Relaxed point defects in BaSr2AlO4F (I4/mcm)

Each is one defect in a periodic cell, named by the atoms that it adds and removes. Nearby atoms may have rearranged, and its site needn't be the most stable one. Unless it was free, the lattice is the bulk crystal's, which may come from another functional.

Sr in place of one F atom (Al8Ba8F7O32Sr17, charge -1, atomic moments summing to 1 μB), loosely relaxed in r2SCAN:
72
Lattice="-6.9011 -6.9011 0 6.9011 -6.9011 0 0 0 11.2063" pbc="T T T"
Sr 1.125 -9.205 0.036
Sr -2.262 -8.075 0.04
F 0.028 -6.921 0.049
Sr -4.62 -5.75 0.015
Sr 2.274 -5.693 0.032
F 3.389 -10.41 0.118
F -3.441 -10.319 0.052
Sr -1.124 -4.663 0.08
Sr 4.413 -8.223 0.521
O -4.397 -7.858 1.642
O 0.961 -11.327 1.657
O -0.943 -9.406 1.676
O -2.479 -5.963 1.701
O 4.308 -5.922 1.675
O 0.983 -4.426 1.715
O -0.956 -2.559 1.712
O 2.394 -7.827 1.812
Ba 0.005 -13.795 2.764
Ba -3.444 -10.352 2.811
Al -0.006 -10.39 2.808
Al -3.453 -6.927 2.815
Ba -0.012 -6.909 2.817
Al 0.037 -3.45 2.847
Al 3.401 -6.831 2.902
Ba -3.462 -3.532 2.895
O -0.96 -11.344 3.966
O 0.958 -9.465 3.981
O -2.51 -7.897 3.96
O 4.416 -7.817 3.97
O -4.38 -5.948 3.971
O -0.942 -4.377 3.984
O 0.981 -2.463 3.976
O 2.497 -5.885 4.056
F -6.821 -6.859 5.535
F -0.016 -6.922 5.533
Sr 1.215 -11.481 5.565
F -3.41 -10.357 5.608
F 3.471 -10.304 5.594
Sr -1.131 -9.213 5.584
Sr -4.554 -8.094 5.579
Sr 2.23 -8.03 5.573
Sr -2.199 -5.732 5.559
Sr 1.123 -4.552 5.588
Sr 4.648 -5.728 5.694
Sr -1.165 -2.193 5.686
O -0.911 -11.24 7.239
O 0.942 -9.312 7.235
O -2.329 -7.882 7.218
O 4.045 -7.827 7.232
O 2.206 -5.917 7.192
O -3.966 -5.819 7.191
O -0.908 -4.417 7.194
O 1.025 -2.562 7.235
Ba -6.101 -6.573 8.191
Ba -3.468 -10.275 8.391
Al 0.01 -10.264 8.404
Al -3.173 -6.897 8.401
Ba -0.021 -6.884 8.416
Al 3.113 -6.783 8.372
Ba -3.481 -3.483 8.403
Al 0.019 -3.501 8.41
Sr 5.477 -7.636 9.186
O 4.047 -5.689 9.426
O -4.135 -7.881 9.529
O 1.067 -11.132 9.553
O -0.945 -9.371 9.597
O -2.326 -5.964 9.617
O 1.007 -4.388 9.593
O -1.191 -2.937 9.627
O 2.483 -7.827 9.661
Sr -1.205 -11.564 11.142
Sr 1.187 -2.242 11.154

Sr in place of one F atom (Al8Ba8F7O32Sr17, charge -3, atomic moments summing to 1 μB), relaxed in r2SCAN:
72
Lattice="-6.9011 -6.9011 0 6.9011 -6.9011 0 0 0 11.2063" pbc="T T T"
Sr 1.114 -9.118 0.017
Sr -2.283 -8.067 0.023
Sr 4.627 -8.099 0.016
F -0.026 -6.895 0.027
Sr -4.463 -5.375 0
Sr -1.209 -4.649 0.002
F 3.455 -10.198 0.099
F 3.599 -3.644 0.131
Sr 1.391 -2.878 0.131
O -4.41 -7.914 1.617
O 1.058 -11.081 1.704
O -0.979 -9.331 1.714
O 2.433 -7.81 1.698
O -2.504 -5.949 1.68
O 4.376 -5.935 1.688
O -1.079 -2.712 1.712
O 0.884 -4.61 1.761
Ba 0.01 -0.03 2.698
Ba -3.413 -10.363 2.845
Al -0.003 -10.274 2.837
Ba 3.437 -10.323 2.843
Al -3.497 -6.916 2.781
Ba -0.051 -6.907 2.839
Al 3.422 -6.879 2.829
Al -0.049 -3.549 2.856
O -4.449 -5.942 3.917
O 0.945 -2.544 3.929
O -0.975 -11.248 3.968
O 0.906 -9.325 4.028
O -2.559 -7.861 3.964
O 4.357 -7.863 3.975
O 2.518 -5.909 4.015
O -0.978 -4.438 4.069
F 6.83 -6.85 5.448
Sr 1.154 -11.48 5.572
F -3.459 -10.342 5.585
F 3.424 -10.33 5.588
Sr -1.188 -9.127 5.63
Sr -4.65 -8.044 5.594
Sr 2.265 -8.013 5.607
F -0.049 -6.858 5.602
Sr 4.583 -5.707 5.568
Sr -1.18 -2.283 5.62
Sr -2.341 -5.735 5.672
Sr 1.119 -4.587 5.652
O -4.392 -5.918 7.12
O 0.918 -2.521 7.143
O -0.926 -11.15 7.216
O 0.912 -9.244 7.169
O 4.291 -7.896 7.228
O -2.583 -7.806 7.195
O 2.449 -5.964 7.175
O -0.943 -4.371 7.267
Ba -0.142 -13.591 8.097
Ba -3.393 -10.382 8.361
Al 0.052 -10.187 8.389
Al 3.364 -6.894 8.382
Ba -0.116 -6.827 8.407
Ba -3.437 -3.448 8.377
Al -3.622 -6.949 8.482
Al 0.024 -3.371 8.486
O 1.164 -10.908 9.532
O 4.233 -5.841 9.498
O 0.895 -4.566 9.55
O -0.95 -9.321 9.55
O -3.925 -8.329 9.616
O 2.435 -7.821 9.568
O -2.534 -5.96 9.559
O -1.19 -2.729 9.63
Sr -6.041 -7.405 10.567
Sr -1.094 -11.581 11.174
Sr 2.321 -5.869 11.19

Sr in place of one F atom (Al8Ba8F7O32Sr17, charge +2, atomic moments summing to 0.3 μB), relaxed in r2SCAN:
72
Lattice="-6.9011 -6.9011 0 6.9011 -6.9011 0 0 0 11.2063" pbc="T T T"
Sr 4.571 -8.125 0.002
F -3.455 -3.478 0.021
F -3.486 -10.313 0.112
Sr 1.169 -9.2 0.059
Sr -2.287 -8.041 0.062
F -0.022 -6.95 0.078
Sr 2.192 -5.775 0.149
Sr -1.173 -4.637 0.063
Sr 1.167 -2.368 0.103
Sr -1.258 -11.358 0.302
O 0.913 -11.33 1.639
O -4.493 -7.793 1.623
O -0.949 -2.445 1.64
O -0.969 -9.406 1.736
O 2.531 -7.911 1.68
O 4.449 -6.005 1.671
O -2.522 -5.938 1.653
O 0.927 -4.374 1.713
Al -3.499 -6.878 2.781
Ba -0.032 -6.909 2.818
Al 3.486 -6.949 2.824
Ba 6.9 -6.9 2.849
Ba -3.459 -3.468 2.825
Al -0.044 -3.409 2.836
Al 0.025 -10.373 2.859
Ba 3.406 -3.468 2.855
O -2.559 -7.879 3.915
O 2.527 -5.956 3.935
O -0.924 -11.341 3.999
O 0.988 -9.423 3.984
O 4.426 -7.862 4.035
O -4.423 -5.944 3.984
O -1.012 -4.354 3.977
O 0.917 -2.473 4.002
Sr -4.508 -8.097 5.445
Sr -1.149 -9.161 5.545
Sr 2.264 -8.054 5.542
F -0.029 -6.912 5.532
Sr 1.146 -4.695 5.542
Sr -2.294 -5.742 5.574
Sr 4.602 -5.735 5.565
F 3.457 -3.474 5.589
Sr -1.184 -2.311 5.617
Sr 1.197 -11.518 5.652
F 3.463 -10.311 5.67
F -6.837 -6.928 5.688
O -0.981 -11.022 7.214
O 1.042 -9.287 7.222
O -2.409 -7.856 7.217
O 2.386 -6.07 7.185
O -1.036 -4.508 7.248
O 1.073 -2.914 7.24
O -4.338 -6.005 7.286
O 4.662 -7.528 7.518
Ba 0.688 -0.813 8.193
Al 0.075 -10.113 8.398
Al -3.275 -6.891 8.408
Ba -0.004 -6.92 8.415
Al -0.027 -3.725 8.441
Ba -3.427 -3.482 8.436
Ba 3.411 -3.411 8.417
Al 3.262 -6.908 8.452
Sr -1.03 -12.596 8.8
O 0.926 -11.249 9.492
O -0.873 -2.594 9.532
O -0.95 -9.364 9.622
O -4.191 -7.955 9.559
O 2.473 -7.999 9.575
O -2.455 -5.918 9.613
O 0.903 -4.588 9.643
O 3.901 -5.761 9.702
Sr -4.623 -5.711 11.183

Sr in place of one F atom (Al8Ba8F7O32Sr17, charge -2, atomic moments summing to 0.5 μB), loosely relaxed in r2SCAN:
72
Lattice="-6.9011 -6.9011 0 6.9011 -6.9011 0 0 0 11.2063" pbc="T T T"
Sr 1.107 -9.21 0.023
Sr -2.262 -8.081 0.03
F 0.028 -6.932 0.046
Sr -4.638 -5.762 0.007
Sr 2.264 -5.673 0.003
F -3.442 -10.316 0.055
Sr -1.12 -4.678 0.091
F 3.29 -10.425 0.201
Sr 4.403 -8.268 0.531
O -4.383 -7.851 1.645
O 0.938 -11.354 1.659
O -0.94 -9.413 1.676
O -2.468 -5.965 1.701
O 4.292 -5.92 1.666
O 0.979 -4.446 1.715
O -0.963 -2.565 1.747
O 2.378 -7.827 1.807
Ba 0.007 -0.012 2.748
Al -0.004 -10.402 2.809
Al -3.436 -6.922 2.813
Ba -0.008 -6.908 2.82
Ba 3.456 -3.457 2.792
Al 3.39 -6.831 2.892
Ba -3.456 -3.541 2.91
Al 0.045 -3.464 2.851
O 1.015 -2.472 3.94
O -0.949 -11.359 3.965
O 0.963 -9.477 3.984
O -2.478 -7.887 3.951
O 4.404 -7.815 3.961
O -4.36 -5.939 3.97
O -0.929 -4.394 3.989
O 2.495 -5.888 4.052
F -3.331 -10.371 5.546
Sr -4.504 -8.11 5.542
F -6.827 -6.868 5.523
F -0.01 -6.924 5.54
Sr 1.22 -11.497 5.594
F 3.471 -10.305 5.599
Sr -1.107 -9.214 5.593
Sr 2.238 -8.026 5.587
Sr -2.174 -5.711 5.592
Sr 1.128 -4.54 5.597
Sr 4.648 -5.726 5.682
Sr -1.144 -2.189 5.72
O 1.249 -2.642 7.065
O -0.903 -11.248 7.227
O 0.951 -9.326 7.234
O -2.296 -7.864 7.222
O 4.052 -7.786 7.228
O 2.202 -5.912 7.195
O -3.979 -5.846 7.18
O -0.901 -4.304 7.218
Ba -6.124 -6.7 8.152
Ba -3.484 -10.268 8.377
Al 0.016 -10.279 8.401
Al -3.181 -6.908 8.4
Ba -0.024 -6.774 8.42
Al 3.119 -6.766 8.373
Ba -3.471 -3.508 8.407
Al 0.021 -3.224 8.412
Sr 5.416 -7.711 9.245
O 4.044 -5.661 9.418
O -4.128 -7.884 9.54
O 1.044 -11.179 9.55
O -0.93 -9.376 9.599
O -2.34 -5.97 9.614
O 0.954 -4.295 9.591
O 2.456 -7.798 9.657
O -1.398 -2.971 9.806
Sr -1.209 -11.585 11.132
Sr 1.154 -2.236 11.144

Sr in place of one F atom (Al8Ba8F7O32Sr17, charge -4, atomic moments summing to 1.4 μB), loosely relaxed in r2SCAN:
72
Lattice="-6.9011 -6.9011 0 6.9011 -6.9011 0 0 0 11.2063" pbc="T T T"
Sr -1.094 -11.749 0.031
Sr -2.132 -7.994 0.005
Sr -4.542 -5.784 0.014
Sr -1.195 -4.533 0.007
Sr -0.483 -1.497 0.152
O 0.891 -11.183 1.621
O 4.074 -5.752 1.639
O 0.906 -4.385 1.647
O -0.918 -9.258 1.704
O -3.98 -8.03 1.692
O 2.346 -7.825 1.726
O -2.255 -5.972 1.683
O -1.408 -2.808 1.893
Ba -6.534 -6.924 2.661
Ba 3.305 -10.455 2.828
Ba -3.43 -10.321 2.85
Al -0.032 -10.288 2.821
Al -3.319 -6.847 2.809
Ba 0.021 -6.838 2.828
Al 3.381 -6.845 2.824
Al -0.048 -3.434 2.816
O -1.021 -11.214 3.964
O 0.94 -9.406 4.02
O -2.399 -7.781 4.037
O 4.333 -7.773 3.999
O 2.443 -5.915 4.022
O 0.947 -2.497 3.996
O -4.27 -5.944 4.088
O -0.847 -4.451 4.067
F 0.019 -13.754 5.566
Sr 1.16 -11.53 5.607
F -3.455 -10.293 5.61
F 3.452 -10.338 5.598
Sr -1.129 -9.16 5.589
Sr -4.599 -8.02 5.59
Sr 2.294 -8.035 5.574
F 0.048 -6.893 5.622
Sr -2.233 -5.713 5.609
Sr 4.631 -5.723 5.561
Sr 1.139 -4.538 5.617
Sr -1.171 -2.221 5.559
O -1.019 -11.219 7.231
O 0.965 -9.42 7.158
O -2.393 -7.785 7.156
O 4.358 -7.799 7.191
O 2.47 -5.902 7.154
O -0.901 -4.367 7.191
O 0.908 -2.418 7.229
O -4.344 -5.952 7.268
Ba 3.374 -10.404 8.349
Al 3.382 -6.852 8.327
Ba -3.408 -10.336 8.354
Al -0.003 -10.296 8.363
Al -3.303 -6.887 8.376
Ba 0.02 -6.807 8.375
Al -0.066 -3.349 8.438
Ba -6.737 -6.888 8.493
O 2.32 -7.806 9.412
O -1.397 -2.7 9.424
O 0.946 -11.228 9.524
O -0.887 -9.262 9.479
O -4.024 -7.98 9.508
O -2.372 -5.896 9.501
O 4.176 -5.842 9.519
O 0.907 -4.379 9.523
F -3.067 -10.44 11.126
Sr 3.945 -7.979 11.139
F 3.282 -10.358 11.197
Sr 1.01 -9.246 11.198
F 0.064 -6.859 11.174
Sr 2.197 -5.608 11.19
Sr 1.844 -2.454 11.19

Sr in place of one O atom (Al8Ba8F8O31Sr17, charge +2), relaxed in r2SCAN:
72
Lattice="-6.9011 -6.9011 0 6.9011 -6.9011 0 0 0 11.2063" pbc="T T T"
Sr -1.117 -11.469 0.004
O 4.479 -5.873 1.537
O 0.925 -11.357 1.558
O -1.007 -9.428 1.558
O -4.438 -7.89 1.631
O -2.536 -5.987 1.6
O 0.916 -4.427 1.614
O -0.978 -2.536 1.613
O 2.525 -7.827 1.736
Ba -0.251 -6.782 2.64
Ba -3.332 -3.703 2.639
Al 3.607 -6.744 2.71
Ba -3.441 -10.324 2.765
Al 0.002 -10.349 2.753
Ba -6.873 -6.891 2.763
Al -3.497 -6.948 2.782
Al -0.002 -3.452 2.783
O -0.958 -11.311 3.945
O -2.492 -7.839 3.939
O 4.46 -7.794 3.874
O -4.389 -5.942 3.938
O 2.557 -5.893 3.876
O -0.99 -4.439 3.919
O 0.926 -2.523 3.964
Sr 2.039 -8.314 4.097
F 3.248 -10.076 5.521
F 0.275 -7.103 5.521
Sr 1.089 -11.629 5.606
Sr -1.277 -9.262 5.605
Sr -4.653 -8.104 5.577
Sr -2.323 -5.772 5.574
Sr 4.596 -5.756 5.578
Sr 1.19 -4.634 5.57
F 3.406 -3.445 5.569
Sr -1.184 -2.261 5.571
F 0.005 -0.045 5.57
Sr 2.27 -8.081 6.819
O 0.735 -9.615 7.136
O -2.484 -7.832 7.21
O -4.383 -5.935 7.21
O -0.991 -4.442 7.206
O 0.928 -2.523 7.212
O -1.103 -11.456 7.342
O 4.565 -7.716 7.346
O 2.635 -5.787 7.346
Al -0.109 -10.461 8.418
Al -3.473 -6.924 8.369
Al -0.021 -3.472 8.365
Ba 3.41 -3.409 8.407
Ba 0.041 -0.041 8.408
Ba -0.185 -6.841 8.476
Al 3.642 -6.71 8.512
Ba -3.39 -3.635 8.474
O 2.504 -7.847 9.342
O 0.968 -11.314 9.538
O -0.963 -9.385 9.538
O -4.418 -7.868 9.523
O -2.509 -5.959 9.526
O 0.897 -4.449 9.537
O -0.999 -2.554 9.537
O 4.444 -5.908 9.774
F 3.44 -10.359 11.166
Sr 1.16 -9.191 11.167
Sr -2.333 -8.113 11.169
Sr 4.651 -8.073 11.198
F -0.009 -6.911 11.167
Sr -4.663 -5.783 11.169
Sr 2.278 -5.702 11.197
Sr -1.144 -4.594 11.151
F 3.389 -3.439 11.179
Sr 1.144 -2.306 11.185
F 0.012 -0.061 11.179

Sr in place of one O atom (Al8Ba8F8O31Sr17, charge +4), loosely relaxed in r2SCAN:
72
Lattice="-6.9011 -6.9011 0 6.9011 -6.9011 0 0 0 11.2063" pbc="T T T"
Sr -2.284 -8.083 0
F 3.415 -10.323 0.084
F 0.029 -6.937 0.084
O 0.636 -11.537 1.639
O -1.183 -9.714 1.642
O -4.369 -7.82 1.673
O -2.442 -5.892 1.66
O 0.998 -4.352 1.67
O -0.9 -2.455 1.669
O 2.505 -7.848 1.846
O 4.665 -5.685 2
Al -0.989 -11.34 2.374
Al -3.4 -6.849 2.818
Ba -0.073 -6.486 2.79
Ba -3.032 -3.523 2.791
Al 0.071 -3.381 2.815
Sr 0.833 -9.524 2.901
Al 3.519 -6.832 2.939
Ba 3.242 -3.244 2.868
Ba 0.205 -0.209 2.866
O -2.415 -7.794 3.954
O 4.461 -7.831 4.03
O -4.346 -5.865 3.954
O 2.518 -5.893 4.031
O -0.898 -4.35 3.954
O 0.99 -2.46 4.004
O -0.721 -11.074 4.091
F 3.349 -10.279 5.47
F 0.07 -6.998 5.474
F -3.455 -10.318 5.627
F -6.867 -6.906 5.628
Sr -2.283 -5.733 5.647
Sr 1.209 -11.633 5.736
Sr -1.283 -9.142 5.734
Sr -4.591 -8.042 5.7
Sr 4.679 -5.672 5.657
Sr 1.193 -4.591 5.674
Sr -1.141 -2.259 5.673
Sr 2.435 -7.917 5.788
O 0.943 -9.406 7.049
O -0.946 -4.396 7.23
O -0.967 -11.319 7.314
O -2.499 -7.827 7.277
O 4.429 -7.825 7.278
O -4.376 -5.949 7.276
O 2.527 -5.922 7.278
O 0.967 -2.483 7.286
Al 0.058 -10.292 8.314
Ba -0.023 -6.851 8.394
Al 3.462 -6.89 8.436
Ba -3.401 -3.473 8.392
Al -0.004 -3.454 8.412
Ba 3.402 -3.419 8.41
Ba 0.031 -0.049 8.413
Al -3.434 -6.884 8.452
O 1.037 -11.211 9.495
O -0.86 -9.315 9.495
O 2.478 -7.873 9.532
O -4.384 -7.834 9.603
O -2.474 -5.926 9.587
O 0.935 -4.423 9.573
O -0.974 -2.516 9.573
O 4.353 -6 9.656
Sr -1.123 -11.476 10.801
Sr 1.199 -9.152 10.969
Sr -1.156 -4.608 11.124
Sr 4.666 -8.088 11.172
F 6.88 -6.912 11.158
Sr -4.634 -5.736 11.205
Sr 2.263 -5.686 11.171
F 3.441 -3.471 11.158
Sr 1.182 -2.268 11.152

Sr in place of one O atom (Al8Ba8F8O31Sr17, charge -2), loosely relaxed in r2SCAN:
72
Lattice="-6.9011 -6.9011 0 6.9011 -6.9011 0 0 0 11.2063" pbc="T T T"
Sr -1.216 -4.64 0.03
Sr 1.177 -9.131 0.127
Sr 2.276 -5.758 0.083
O 0.84 -11.374 1.544
O -1.22 -9.559 1.457
O -4.551 -7.874 1.616
O 2.859 -7.792 1.612
O -2.841 -5.864 1.557
O 4.701 -5.928 1.578
O 0.937 -4.359 1.585
O -0.946 -2.471 1.646
Ba -0.71 -6.922 2.546
Al -0.01 -10.194 2.744
Ba 0.041 -13.716 2.782
Ba -3.41 -10.288 2.758
Al -3.648 -6.907 2.788
Al 3.776 -6.777 2.762
Ba -3.441 -3.518 2.781
Al 0.001 -3.454 2.788
Sr 1.558 -7.835 3.702
O 2.872 -5.666 3.811
O -0.899 -11.287 3.98
O -2.769 -7.912 3.985
O 4.446 -7.824 4.044
O -4.5 -5.931 3.981
O -0.976 -4.399 3.951
O 0.944 -2.538 3.989
Sr 1.242 -4.727 5.485
Sr 1.147 -11.516 5.607
Sr -1.197 -9.205 5.552
Sr -4.644 -8.096 5.616
Sr -2.273 -5.778 5.602
Sr 4.658 -5.729 5.584
Sr -1.088 -2.344 5.6
F 0.007 -0.045 5.611
F 0.087 -6.936 5.659
F 3.434 -3.455 5.653
F -3.284 -3.563 5.807
Sr 2.53 -8.283 6.174
O -2.49 -7.844 7.221
O 2.59 -5.962 7.246
O -0.902 -4.506 7.236
O -0.967 -11.367 7.277
O 0.9 -9.435 7.313
O -4.411 -5.963 7.258
O 0.947 -2.545 7.254
O 4.558 -7.846 7.399
Al -0.046 -10.387 8.431
Ba -6.873 -6.919 8.39
Al -3.452 -6.928 8.385
Ba -0.005 -6.933 8.415
Al 0.019 -3.539 8.396
Ba 3.442 -3.487 8.386
Al 3.52 -6.857 8.476
Ba -3.432 -3.554 8.519
O 0.939 -11.331 9.547
O -1.025 -9.407 9.523
O -4.409 -7.905 9.515
O 2.511 -7.844 9.542
O 0.974 -4.494 9.547
O -2.518 -5.969 9.551
O 4.411 -5.902 9.622
O -0.951 -2.619 9.573
Sr -2.398 -8.138 11.12
F -0.056 -6.924 11.114
F 3.346 -3.485 11.138
F 0.019 -0.078 11.104
Sr -1.119 -11.476 11.173
F 3.429 -10.333 11.194
Sr 4.674 -8.057 11.184
Sr -4.705 -5.752 11.181
Sr 1.116 -2.342 11.185

Sr in place of one O atom (Al8Ba8F8O31Sr17, charge -4), loosely relaxed in r2SCAN:
72
Lattice="-6.9011 -6.9011 0 6.9011 -6.9011 0 0 0 11.2063" pbc="T T T"
Sr -1.237 -4.624 0.033
Sr 2.246 -5.779 0.141
Sr 1.16 -9.102 0.2
O 0.791 -11.486 1.512
O -1.183 -9.59 1.455
O 4.695 -5.936 1.549
O -2.891 -5.849 1.456
O -4.508 -7.887 1.623
O 2.94 -7.851 1.594
O 0.951 -4.316 1.607
O -0.912 -2.429 1.626
Al 0.044 -10.243 2.722
Ba -0.723 -6.745 2.658
Ba -3.38 -10.279 2.752
Al -3.578 -6.894 2.798
Ba -6.828 -6.837 2.778
Al 3.808 -6.805 2.751
Ba -3.426 -3.536 2.77
Al 0.013 -3.396 2.799
Sr 1.535 -7.879 3.615
O 2.927 -5.679 3.787
O -0.881 -11.315 3.978
O -2.8 -8.004 4.013
O 4.506 -7.818 4.038
O -4.538 -5.986 3.987
O -0.938 -4.257 4.037
O 0.984 -2.484 3.973
Sr 1.231 -4.771 5.412
Sr -1.196 -9.22 5.541
Sr -2.279 -5.794 5.543
Sr 1.157 -11.504 5.592
Sr -4.638 -8.097 5.613
Sr 4.658 -5.734 5.572
Sr -1.089 -2.342 5.621
F -0.009 -0.046 5.639
F 3.423 -3.5 5.658
F 0.039 -7.023 5.768
F -3.297 -3.558 5.824
Sr 2.457 -8.241 6.135
O -2.511 -7.874 7.235
O 2.579 -5.94 7.246
O -0.886 -4.507 7.235
O -0.967 -11.34 7.258
O -4.426 -5.97 7.259
O 0.945 -2.52 7.282
O 0.938 -9.428 7.38
O 4.521 -7.857 7.4
Al -0.053 -10.383 8.441
Ba -6.881 -6.92 8.382
Al -3.455 -6.927 8.382
Ba -0.033 -6.935 8.43
Al 0.024 -3.544 8.397
Ba 3.438 -3.476 8.39
Al 3.495 -6.851 8.47
Ba -3.456 -3.552 8.496
O 0.91 -11.369 9.528
O -1.044 -9.416 9.53
O -4.418 -7.893 9.519
O -2.522 -5.95 9.526
O 2.502 -7.797 9.584
O 4.437 -5.904 9.584
O 0.979 -4.484 9.561
O -0.956 -2.619 9.562
F -0.125 -6.877 11.105
F 3.349 -3.493 11.143
F 0.018 -0.108 11.082
Sr -1.124 -11.478 11.161
F 3.413 -10.321 11.157
Sr -2.377 -8.096 11.191
Sr 4.679 -8.05 11.155
Sr -4.721 -5.77 11.159
Sr 1.133 -2.343 11.192

Sr in place of one O atom (Al8Ba8F8O31Sr17, charge +3, atomic moments summing to 0.3 μB), loosely relaxed in r2SCAN:
72
Lattice="-6.9011 -6.9011 0 6.9011 -6.9011 0 0 0 11.2063" pbc="T T T"
Sr -2.298 -8.093 0.007
Sr -4.642 -5.749 0.006
F 3.381 -10.328 0.12
F 0.023 -6.971 0.12
O 0.555 -11.649 1.581
O -1.297 -9.796 1.582
O -4.369 -7.819 1.68
O -2.439 -5.889 1.668
O 0.991 -4.357 1.682
O -0.907 -2.459 1.681
O 2.545 -7.807 1.756
O 4.629 -5.723 1.936
Al -1.037 -11.389 2.354
Sr 0.841 -9.513 2.627
Al -3.393 -6.843 2.819
Al 0.063 -3.387 2.826
Al 3.515 -6.837 2.919
Ba -0.048 -6.506 2.875
Ba -3.055 -3.498 2.874
Ba 3.237 -3.263 2.884
Ba 0.188 -0.213 2.884
O -4.339 -5.857 3.949
O -2.408 -7.789 3.95
O 4.466 -7.832 4.016
O 2.52 -5.887 4.016
O -0.897 -4.346 3.979
O 0.986 -2.463 4.017
O -0.815 -11.167 4.056
F -3.436 -10.295 5.622
F -6.844 -6.886 5.623
F 0.026 -6.846 5.62
F -3.396 -3.424 5.62
Sr 1.215 -11.544 5.667
Sr -1.192 -9.137 5.667
Sr -4.569 -8.02 5.698
Sr -2.27 -5.72 5.679
Sr 4.666 -5.686 5.651
Sr 1.204 -4.575 5.697
Sr -1.125 -2.246 5.697
Sr 2.385 -7.966 5.758
O 0.976 -9.375 7.163
O -0.956 -11.308 7.287
O -2.485 -7.826 7.273
O 4.458 -7.81 7.28
O -4.375 -5.936 7.273
O 2.541 -5.894 7.279
O -0.932 -4.383 7.26
O 0.98 -2.471 7.31
Al 0.045 -10.307 8.323
Ba -3.471 -10.309 8.393
Ba -6.858 -6.922 8.394
Al -3.428 -6.879 8.447
Al 3.475 -6.876 8.417
Ba -0.018 -6.842 8.392
Ba -3.391 -3.468 8.391
Al 0.005 -3.446 8.437
O 1.019 -11.237 9.502
O -0.886 -9.332 9.502
O 2.5 -7.852 9.524
O -4.378 -7.828 9.603
O 4.364 -5.988 9.637
O -2.47 -5.921 9.589
O 0.933 -4.424 9.595
O -0.975 -2.518 9.595
Sr -1.136 -11.487 10.806
Sr 1.212 -9.14 10.878
F 3.405 -3.47 11.134
F -0.02 -0.046 11.133
Sr 4.66 -8.076 11.192
Sr 2.275 -5.692 11.191
Sr -1.162 -4.613 11.164
Sr 1.177 -2.273 11.156

Sr in place of one O atom (Al8Ba8F8O31Sr17, charge +1, atomic moments summing to 0.5 μB), loosely relaxed in r2SCAN:
72
Lattice="-6.9011 -6.9011 0 6.9011 -6.9011 0 0 0 11.2063" pbc="T T T"
Sr -1.124 -11.475 0.004
Sr 1.164 -9.188 0.014
O 4.517 -5.832 1.538
O 0.908 -11.394 1.554
O -1.043 -9.445 1.554
O -4.44 -7.892 1.638
O 2.596 -7.758 1.626
O -2.542 -5.995 1.609
O 0.909 -4.429 1.603
O -0.979 -2.544 1.601
Ba -0.261 -6.792 2.646
Ba -3.34 -3.716 2.643
Al 0.028 -10.324 2.746
Al 3.631 -6.721 2.684
Ba 0.034 -13.763 2.773
Ba -3.412 -10.318 2.774
Al -3.501 -6.953 2.794
Al 0.001 -3.45 2.776
O 4.523 -7.756 3.827
O 2.593 -5.834 3.83
O -2.493 -7.843 3.948
O -4.392 -5.944 3.947
O -0.982 -4.432 3.916
O -0.938 -11.291 3.953
Sr 2.072 -8.287 3.991
O 0.932 -2.517 3.956
F 3.354 -10.15 5.53
F 0.198 -6.994 5.534
Sr 1.098 -11.562 5.632
Sr -1.211 -9.254 5.633
Sr -4.641 -8.092 5.586
Sr -2.31 -5.76 5.59
Sr 4.591 -5.761 5.573
Sr 1.197 -4.635 5.557
F 3.423 -3.435 5.58
Sr -1.186 -2.253 5.557
F 0.016 -0.028 5.582
Sr 2.228 -8.117 6.669
O -2.481 -7.832 7.228
O -4.383 -5.931 7.227
O -0.994 -4.442 7.212
O 0.924 -2.526 7.212
O 0.751 -9.604 7.304
O 4.538 -7.746 7.323
O 2.605 -5.811 7.324
O -1.102 -11.453 7.354
Al -3.472 -6.922 8.38
Al -0.029 -3.478 8.363
Ba 3.406 -3.431 8.4
Ba 0.019 -0.043 8.402
Al -0.134 -10.487 8.485
Ba -0.154 -6.873 8.475
Al 3.592 -6.759 8.483
Ba -3.424 -3.603 8.472
O 2.48 -7.87 9.351
O -4.425 -7.874 9.526
O -2.513 -5.963 9.542
O 0.892 -4.451 9.537
O -1.001 -2.557 9.537
O 0.932 -11.364 9.588
O -1.013 -9.42 9.587
O 4.42 -5.932 9.733
Sr -2.348 -8.12 11.177
Sr 4.648 -8.069 11.195
F -0.02 -6.918 11.173
Sr -4.67 -5.799 11.177
Sr 2.282 -5.704 11.194
Sr -1.149 -4.6 11.15
F -3.467 -3.471 11.172
F 3.369 -3.443 11.177
Sr 1.137 -2.313 11.189
F 0.007 -0.081 11.178
